Relaxed structures from a DFT study of MeNH2 adsorbed on bare NiAl(110)

They can include metastable forms and reference structures, such as a clean host or a free molecule. Learned potentials proposed many of the starting structures, and made any amorphous part.

A slab (Al32CH5NNi32), relaxed in r2SCAN+rVV10 with the first 32 atoms held:
71
Lattice="11.4299 0 0 -5.7149 8.0822 0 0 0 23" pbc="T T F"
Al 1.429 0 5
Al 4.286 0 5
Al 7.144 0 5
Al 10.001 0 5
Ni 0 2.021 5
Ni 2.857 2.021 5
Ni 5.715 2.021 5
Ni 8.572 2.021 5
Al -1.429 4.041 5
Al 1.429 4.041 5
Al 4.286 4.041 5
Al 7.144 4.041 5
Ni -2.857 6.062 5
Ni 0 6.062 5
Ni 2.857 6.062 5
Ni 5.715 6.062 5
Ni 0 0 7.021
Ni 2.857 0 7.021
Ni 5.715 0 7.021
Ni 8.572 0 7.021
Al -1.429 2.021 7.021
Al 1.429 2.021 7.021
Al 4.286 2.021 7.021
Al 7.144 2.021 7.021
Ni -2.857 4.041 7.021
Ni 0 4.041 7.021
Ni 2.857 4.041 7.021
Ni 5.715 4.041 7.021
Al -4.286 6.062 7.021
Al -1.429 6.062 7.021
Al 1.429 6.062 7.021
Al 4.286 6.062 7.021
Al 1.425 0.004 9.033
Al 7.147 0.003 9.032
Ni -0.002 2.02 9.009
Ni 2.877 2.022 9.047
Ni 5.695 2.022 9.047
Ni 8.574 2.02 9.009
Al -1.428 4.042 9.042
Al 1.423 4.039 9.028
Al 4.286 4.045 9.045
Al 7.15 4.038 9.029
Ni -2.86 6.061 9.009
Ni 0.003 6.061 9.011
Ni 2.854 6.064 9.01
Ni 5.717 6.064 9.007
Al -1.428 8.078 9.043
Al 4.286 8.08 9.041
Ni -2.857 4.044 10.947
Ni 0 4.043 10.946
Ni 2.835 4.045 10.924
Ni 5.737 4.045 10.924
Ni -2.868 8.078 10.931
Ni 0.011 8.078 10.931
Ni 2.86 8.075 10.944
Ni 5.711 8.075 10.945
Al -1.429 2.019 11.131
Al 1.411 2.017 11.113
Al 7.161 2.015 11.112
Al 4.285 6.048 11.136
Al -4.286 6.061 11.136
Al -1.428 6.067 11.132
Al 1.429 6.061 11.14
Al 4.286 2.012 11.326
N 4.291 2.222 13.383
H 3.483 2.811 13.586
H 5.107 2.798 13.586
H 3.395 0.423 13.985
H 5.157 0.408 13.982
C 4.282 1.007 14.229
H 4.286 1.259 15.29

A slab (Al32CH5NNi32), relaxed in rev-vdW-DF2 with the first 32 atoms held:
71
Lattice="11.5225 0 0 -5.7612 8.1476 0 0 0 23.1863" pbc="T T F"
Al 1.441 0 5.04
Al 4.321 0 5.04
Al 7.202 0 5.04
Al 10.082 0 5.04
Ni 0 2.037 5.04
Ni 2.88 2.037 5.04
Ni 5.761 2.037 5.04
Ni 8.641 2.037 5.04
Al -1.441 4.074 5.04
Al 1.441 4.074 5.04
Al 4.321 4.074 5.04
Al 7.202 4.074 5.04
Ni -2.88 6.111 5.04
Ni 0 6.111 5.04
Ni 2.88 6.111 5.04
Ni 5.761 6.111 5.04
Ni 0 0 7.078
Ni 2.88 0 7.078
Ni 5.761 0 7.078
Ni 8.641 0 7.078
Al -1.441 2.037 7.078
Al 1.441 2.037 7.078
Al 4.321 2.037 7.078
Al 7.202 2.037 7.078
Ni -2.88 4.074 7.078
Ni 0 4.074 7.078
Ni 2.88 4.074 7.078
Ni 5.761 4.074 7.078
Al -4.321 6.111 7.078
Al -1.441 6.111 7.078
Al 1.441 6.111 7.078
Al 4.321 6.111 7.078
Al 4.314 0.003 9.105
Al 10.089 0.002 9.104
Ni 0.002 2.038 9.079
Ni 2.879 2.038 9.079
Ni 5.779 2.036 9.114
Ni 8.624 2.036 9.114
Al -1.436 4.071 9.109
Al 1.441 4.077 9.117
Al 4.316 4.072 9.108
Al 7.201 4.076 9.118
Ni -2.879 6.11 9.078
Ni -0.002 6.11 9.076
Ni 2.883 6.11 9.079
Ni 5.759 6.11 9.081
Al -4.322 8.147 9.118
Al 1.441 8.146 9.122
Ni -2.872 4.08 11.023
Ni 0.004 4.082 11.04
Ni 2.877 4.081 11.039
Ni 5.752 4.08 11.023
Ni -5.76 8.146 11.04
Ni -2.882 8.146 11.041
Ni -0.021 8.142 11.017
Ni 2.903 8.143 11.017
Al -1.426 2.041 11.212
Al 1.44 2.039 11.232
Al 4.306 2.043 11.212
Al -1.441 6.111 11.235
Al 1.442 6.125 11.237
Al 4.321 6.111 11.237
Al 7.201 6.106 11.234
Al 7.201 2.048 11.416
N 7.197 1.825 13.491
H 6.366 1.249 13.688
H 8.006 1.219 13.683
H 6.344 3.65 14.113
H 8.12 3.617 14.11
C 7.221 3.035 14.352
H 7.218 2.771 15.419

A slab (Al32CH5NNi32), relaxed in vdW-DF2 with the first 32 atoms held:
71
Lattice="11.7522 0 0 -5.8761 8.3101 0 0 0 23.6486" pbc="T T F"
Al 1.469 0 5.141
Al 4.407 0 5.141
Al 7.346 0 5.141
Al 10.283 0 5.141
Ni 0 2.078 5.141
Ni 2.938 2.078 5.141
Ni 5.876 2.078 5.141
Ni 8.814 2.078 5.141
Al -1.469 4.155 5.141
Al 1.469 4.155 5.141
Al 4.407 4.155 5.141
Al 7.346 4.155 5.141
Ni -2.938 6.233 5.141
Ni 0 6.233 5.141
Ni 2.938 6.233 5.141
Ni 5.876 6.233 5.141
Ni 0 0 7.219
Ni 2.938 0 7.219
Ni 5.876 0 7.219
Ni 8.814 0 7.219
Al -1.469 2.078 7.219
Al 1.469 2.078 7.219
Al 4.407 2.078 7.219
Al 7.346 2.078 7.219
Ni -2.938 4.155 7.219
Ni 0 4.155 7.219
Ni 2.938 4.155 7.219
Ni 5.876 4.155 7.219
Al -4.407 6.233 7.219
Al -1.469 6.233 7.219
Al 1.469 6.233 7.219
Al 4.407 6.233 7.219
Ni -2.937 6.232 9.249
Ni -0.002 6.232 9.247
Al 1.468 0 9.311
Al 4.401 0.003 9.3
Al 10.289 0.002 9.3
Ni -0.001 2.079 9.251
Ni 2.938 2.078 9.251
Ni 5.891 2.076 9.275
Ni 8.8 2.077 9.275
Al -1.466 4.152 9.304
Al 1.47 4.157 9.311
Al 4.404 4.154 9.303
Al 7.344 4.157 9.307
Ni 2.94 6.232 9.25
Ni 5.875 6.232 9.252
Al 1.47 8.309 9.31
Ni 0.003 4.162 11.279
Ni 2.935 4.161 11.278
Ni 5.878 4.155 11.263
Ni 8.812 4.156 11.263
Ni -5.875 8.309 11.279
Ni -2.94 8.308 11.28
Ni -0.008 8.308 11.257
Ni 2.947 8.308 11.257
Al -1.46 2.08 11.441
Al 4.397 2.082 11.439
Al 1.469 2.079 11.466
Al -1.47 6.233 11.463
Al 1.47 6.243 11.47
Al 4.408 6.232 11.464
Al 7.344 6.229 11.465
Al 7.345 2.089 11.701
N 7.339 1.876 13.832
H 8.122 1.249 14.036
H 6.495 1.338 14.045
H 8.323 3.641 14.469
H 6.557 3.735 14.48
C 7.41 3.098 14.709
H 7.402 2.827 15.766

A slab (Al32CH5NNi32), relaxed in RPBE with the first 32 atoms held:
71
Lattice="11.6665 0 0 -5.8332 8.2494 0 0 0 23.4761" pbc="T T F"
Al 1.459 0 5.104
Al 4.375 0 5.104
Al 7.292 0 5.104
Al 10.208 0 5.104
Ni 0 2.063 5.104
Ni 2.916 2.063 5.104
Ni 5.833 2.063 5.104
Ni 8.749 2.063 5.104
Al -1.459 4.125 5.104
Al 1.459 4.125 5.104
Al 4.375 4.125 5.104
Al 7.292 4.125 5.104
Ni -2.916 6.188 5.104
Ni 0 6.188 5.104
Ni 2.916 6.188 5.104
Ni 5.833 6.188 5.104
Ni 0 0 7.166
Ni 2.916 0 7.166
Ni 5.833 0 7.166
Ni 8.749 0 7.166
Al -1.459 2.063 7.166
Al 1.459 2.063 7.166
Al 4.375 2.063 7.166
Al 7.292 2.063 7.166
Ni -2.916 4.125 7.166
Ni 0 4.125 7.166
Ni 2.916 4.125 7.166
Ni 5.833 4.125 7.166
Al -4.375 6.188 7.166
Al -1.459 6.188 7.166
Al 1.459 6.188 7.166
Al 4.375 6.188 7.166
Al 1.458 0 9.236
Al 4.369 0.004 9.224
Al 10.214 0.003 9.223
Ni 0.001 2.064 9.19
Ni 2.916 2.063 9.19
Ni 5.855 2.062 9.227
Ni 8.728 2.062 9.227
Al -1.455 4.121 9.228
Al 1.459 4.127 9.235
Al 4.372 4.122 9.227
Al 7.291 4.128 9.234
Ni -2.915 6.186 9.19
Ni -0.002 6.187 9.188
Ni 2.919 6.187 9.19
Ni 5.831 6.187 9.192
Al 1.459 8.247 9.236
Ni -2.914 4.129 11.172
Ni 0.004 4.131 11.189
Ni 2.914 4.13 11.188
Ni 5.83 4.128 11.172
Ni -5.833 8.249 11.189
Ni -2.917 8.248 11.19
Ni -0.013 8.247 11.165
Ni 2.931 8.247 11.164
Al -1.446 2.066 11.335
Al 4.363 2.067 11.334
Al 1.458 2.064 11.352
Al -1.458 6.188 11.353
Al 1.46 6.199 11.356
Al 4.375 6.188 11.354
Al 7.291 6.184 11.354
Al 7.292 2.075 11.595
N 7.291 1.827 13.73
H 6.467 1.242 13.908
H 8.099 1.22 13.905
H 6.429 3.624 14.445
H 8.205 3.596 14.447
C 7.307 3.001 14.652
H 7.301 2.688 15.706
